Relaxed structures: Ti4AlCN2

The amount of Pb in Ti4AlCN2 was varied, by putting it in place of one Al atom in cells of 64 and 32 atoms. In each cell the atoms and the lattice relaxed.

Ti4AlCN2 (P63/mmc), relaxed in optB88-vdW (Quantum ESPRESSO):
{"group": "P6_3/mmc", "cell": {"a": 3.02, "c": 23.407}, "sites": [["Al", "2c", "1/3", "2/3", 0.25], ["C", "2a", 0, 0, 0], ["N", "4f", "1/3", "2/3", 0.6074], ["Ti", "4e", 0, 0, 0.1552], ["Ti", "4f", "1/3", "2/3", 0.0527]]}

Ti4AlCN2 (P63/mmc), relaxed in r2SCAN+SOC (our DFT code):
{"group": "P6_3/mmc", "cell": {"a": 3.004, "c": 23.44}, "sites": [["Al", "2c", "1/3", "2/3", 0.25], ["C", "2a", 0, 0, 0], ["N", "4f", "1/3", "2/3", 0.6069], ["Ti", "4e", 0, 0, 0.1551], ["Ti", "4f", "1/3", "2/3", 0.0527]]}

Pb substituting for Al in Ti4AlCN2 (P63/mmc), 12.5% Pb, relaxed in r2SCAN (our DFT code):
{"group": "P-6m2", "cell": {"a": 6.022, "c": 23.518}, "sites": [["Al", "1f", "2/3", "1/3", 0.5], ["Al", "3j", 0.5007, 0.0014, 0], ["Al", "3k", 0.1667, 0.3334, 0.5], ["C", "2h", "1/3", "2/3", 0.2511], ["C", "6n", 0.3332, 0.1666, 0.251], ["N", "2g", 0, 0, 0.3575], ["N", "2i", "2/3", "1/3", 0.1451], ["N", "6n", 0.1667, 0.3334, 0.1446], ["N", "6n", 0.5, 0.0001, 0.3575], ["Pb", "1a", 0, 0, 0], ["Ti", "2g", 0, 0, 0.1987], ["Ti", "2h", "1/3", "2/3", 0.0958], ["Ti", "2h", "1/3", "2/3", 0.4054], ["Ti", "2i", "2/3", "1/3", 0.3038], ["Ti", "6n", 0.0006, 0.5003, 0.1986], ["Ti", "6n", 0.1667, 0.3334, 0.3037], ["Ti", "6n", 0.3333, 0.1667, 0.4054], ["Ti", "6n", 0.3366, 0.1683, 0.097]]}

Pb substituting for Al in Ti4AlCN2 (P63/mmc), 12.5% Pb, relaxed in PBEsol (our DFT code):
{"group": "P-6m2", "cell": {"a": 5.99, "c": 23.344}, "sites": [["Al", "1f", "2/3", "1/3", 0.5], ["Al", "3j", 0.5004, 0.0009, 0], ["Al", "3k", 0.1667, 0.3333, 0.5], ["C", "2h", "1/3", "2/3", 0.2512], ["C", "6n", 0.3333, 0.1666, 0.251], ["N", "2g", 0, 0, 0.3576], ["N", "2i", "2/3", "1/3", 0.145], ["N", "6n", 0.1667, 0.3335, 0.1445], ["N", "6n", 0.5, 0, 0.3576], ["Pb", "1a", 0, 0, 0], ["Ti", "2g", 0, 0, 0.1987], ["Ti", "2h", "1/3", "2/3", 0.0964], ["Ti", "2h", "1/3", "2/3", 0.405], ["Ti", "2i", "2/3", "1/3", 0.3038], ["Ti", "6n", 0.0006, 0.5003, 0.1986], ["Ti", "6n", 0.1667, 0.3334, 0.3037], ["Ti", "6n", 0.3333, 0.1667, 0.405], ["Ti", "6n", 0.3362, 0.1681, 0.0974]]}

Pb substituting for Al in Ti4AlCN2 (P63/mmc), 12.5% Pb, relaxed in r2SCAN+SOC (our DFT code):
{"group": "P-6m2", "cell": {"a": 6.022, "c": 23.512}, "sites": [["Al", "1f", "2/3", "1/3", 0.5], ["Al", "3j", 0.5006, 0.0011, 0], ["Al", "3k", 0.1667, 0.3334, 0.5], ["C", "2h", "1/3", "2/3", 0.2511], ["C", "6n", 0.3332, 0.1666, 0.251], ["N", "2g", 0, 0, 0.3575], ["N", "2i", "2/3", "1/3", 0.1449], ["N", "6n", 0.1667, 0.3334, 0.1445], ["N", "6n", 0.5, 0, 0.3575], ["Pb", "1a", 0, 0, 0], ["Ti", "2g", 0, 0, 0.1986], ["Ti", "2h", "1/3", "2/3", 0.0958], ["Ti", "2h", "1/3", "2/3", 0.4054], ["Ti", "2i", "2/3", "1/3", 0.3037], ["Ti", "6n", 0.0006, 0.5003, 0.1985], ["Ti", "6n", 0.1667, 0.3334, 0.3037], ["Ti", "6n", 0.3333, 0.1667, 0.4054], ["Ti", "6n", 0.3365, 0.1682, 0.0969]]}

Pb substituting for Al in Ti4AlCN2 (P63/mmc), 12.5% Pb, relaxed in HSE06 (our DFT code):
{"group": "P-6m2", "cell": {"a": 5.989, "c": 23.388}, "sites": [["Al", "1f", "2/3", "1/3", 0.5], ["Al", "3j", 0.5004, 0.0009, 0], ["Al", "3k", 0.1667, 0.3333, 0.5], ["C", "2h", "1/3", "2/3", 0.2512], ["C", "6n", 0.3332, 0.1666, 0.2511], ["N", "2g", 0, 0, 0.3573], ["N", "2i", "2/3", "1/3", 0.1454], ["N", "6n", 0.1667, 0.3335, 0.145], ["N", "6n", 0.5, 0, 0.3572], ["Pb", "1a", 0, 0, 0], ["Ti", "2g", 0, 0, 0.1985], ["Ti", "2h", "1/3", "2/3", 0.0959], ["Ti", "2h", "1/3", "2/3", 0.4054], ["Ti", "2i", "2/3", "1/3", 0.3041], ["Ti", "6n", 0.0006, 0.5003, 0.1984], ["Ti", "6n", 0.1667, 0.3334, 0.304], ["Ti", "6n", "1/3", "1/6", 0.4054], ["Ti", "6n", 0.3364, 0.1682, 0.097]]}

Pb substituting for Al in Ti4AlCN2 (P63/mmc), 25% Pb, relaxed in r2SCAN (our DFT code):
{"group": "P-6m2", "cell": {"a": 3.024, "c": 47.131}, "sites": [["Al", "1b", 0, 0, 0.5], ["Al", "2h", "1/3", "2/3", 0.2523], ["C", "2i", "2/3", "1/3", 0.1283], ["C", "2i", "2/3", "1/3", 0.3762], ["N", "2g", 0, 0, 0.1814], ["N", "2g", 0, 0, 0.3231], ["N", "2h", "1/3", "2/3", 0.0754], ["N", "2h", "1/3", "2/3", 0.4292], ["Pb", "1a", 0, 0, 0], ["Ti", "2g", 0, 0, 0.1023], ["Ti", "2g", 0, 0, 0.4022], ["Ti", "2h", "1/3", "2/3", 0.1547], ["Ti", "2h", "1/3", "2/3", 0.3501], ["Ti", "2i", "2/3", "1/3", 0.0514], ["Ti", "2i", "2/3", "1/3", 0.2052], ["Ti", "2i", "2/3", "1/3", 0.2994], ["Ti", "2i", "2/3", "1/3", 0.4529]]}

Pb substituting for Al in Ti4AlCN2 (P63/mmc), 25% Pb, relaxed in PBEsol (our DFT code):
{"group": "P-6m2", "cell": {"a": 3.007, "c": 46.775}, "sites": [["Al", "1b", 0, 0, 0.5], ["Al", "2h", "1/3", "2/3", 0.2524], ["C", "2i", "2/3", "1/3", 0.1283], ["C", "2i", "2/3", "1/3", 0.3762], ["N", "2g", 0, 0, 0.1814], ["N", "2g", 0, 0, 0.3231], ["N", "2h", "1/3", "2/3", 0.0753], ["N", "2h", "1/3", "2/3", 0.4292], ["Pb", "1a", 0, 0, 0], ["Ti", "2g", 0, 0, 0.1022], ["Ti", "2g", 0, 0, 0.4022], ["Ti", "2h", "1/3", "2/3", 0.1547], ["Ti", "2h", "1/3", "2/3", 0.3502], ["Ti", "2i", "2/3", "1/3", 0.0515], ["Ti", "2i", "2/3", "1/3", 0.205], ["Ti", "2i", "2/3", "1/3", 0.2997], ["Ti", "2i", "2/3", "1/3", 0.4526]]}

Pb substituting for Al in Ti4AlCN2 (P63/mmc), 25% Pb, relaxed in optB88-vdW (Quantum ESPRESSO):
{"group": "P-6m2", "cell": {"a": 3.038, "c": 47.104}, "sites": [["Al", "1b", 0, 0, 0.5], ["Al", "2h", "1/3", "2/3", 0.2525], ["C", "2i", "2/3", "1/3", 0.1286], ["C", "2i", "2/3", "1/3", 0.3763], ["N", "2g", 0, 0, 0.1818], ["N", "2g", 0, 0, 0.3231], ["N", "2h", "1/3", "2/3", 0.0755], ["N", "2h", "1/3", "2/3", 0.4295], ["Pb", "1a", 0, 0, 0], ["Ti", "2g", 0, 0, 0.1025], ["Ti", "2g", 0, 0, 0.4023], ["Ti", "2h", "1/3", "2/3", 0.155], ["Ti", "2h", "1/3", "2/3", 0.3503], ["Ti", "2i", "2/3", "1/3", 0.0517], ["Ti", "2i", "2/3", "1/3", 0.2055], ["Ti", "2i", "2/3", "1/3", 0.2996], ["Ti", "2i", "2/3", "1/3", 0.453]]}

Pb substituting for Al in Ti4AlCN2 (P63/mmc), 25% Pb, relaxed in r2SCAN+SOC (our DFT code):
{"group": "P-6m2", "cell": {"a": 3.024, "c": 47.108}, "sites": [["Al", "1b", 0, 0, 0.5], ["Al", "2h", "1/3", "2/3", 0.2522], ["C", "2i", "2/3", "1/3", 0.1281], ["C", "2i", "2/3", "1/3", 0.3761], ["N", "2g", 0, 0, 0.1812], ["N", "2g", 0, 0, 0.3231], ["N", "2h", "1/3", "2/3", 0.0752], ["N", "2h", "1/3", "2/3", 0.4291], ["Pb", "1a", 0, 0, 0], ["Ti", "2g", 0, 0, 0.1021], ["Ti", "2g", 0, 0, 0.4022], ["Ti", "2h", "1/3", "2/3", 0.1545], ["Ti", "2h", "1/3", "2/3", 0.35], ["Ti", "2i", "2/3", "1/3", 0.0512], ["Ti", "2i", "2/3", "1/3", 0.205], ["Ti", "2i", "2/3", "1/3", 0.2993], ["Ti", "2i", "2/3", "1/3", 0.4528]]}

Pb substituting for Al in Ti4AlCN2 (P63/mmc), 25% Pb, relaxed in HSE06 (our DFT code):
{"group": "P-6m2", "cell": {"a": 3.005, "c": 46.902}, "sites": [["Al", "1b", 0, 0, 0.5], ["Al", "2h", "1/3", "2/3", 0.2523], ["C", "2i", "2/3", "1/3", 0.1283], ["C", "2i", "2/3", "1/3", 0.3761], ["N", "2g", 0, 0, 0.1812], ["N", "2g", 0, 0, 0.3233], ["N", "2h", "1/3", "2/3", 0.0757], ["N", "2h", "1/3", "2/3", 0.4289], ["Pb", "1a", 0, 0, 0], ["Ti", "2g", 0, 0, 0.1023], ["Ti", "2g", 0, 0, 0.4023], ["Ti", "2h", "1/3", "2/3", 0.1548], ["Ti", "2h", "1/3", "2/3", 0.3499], ["Ti", "2i", "2/3", "1/3", 0.0513], ["Ti", "2i", "2/3", "1/3", 0.2051], ["Ti", "2i", "2/3", "1/3", 0.2993], ["Ti", "2i", "2/3", "1/3", 0.4529]]}
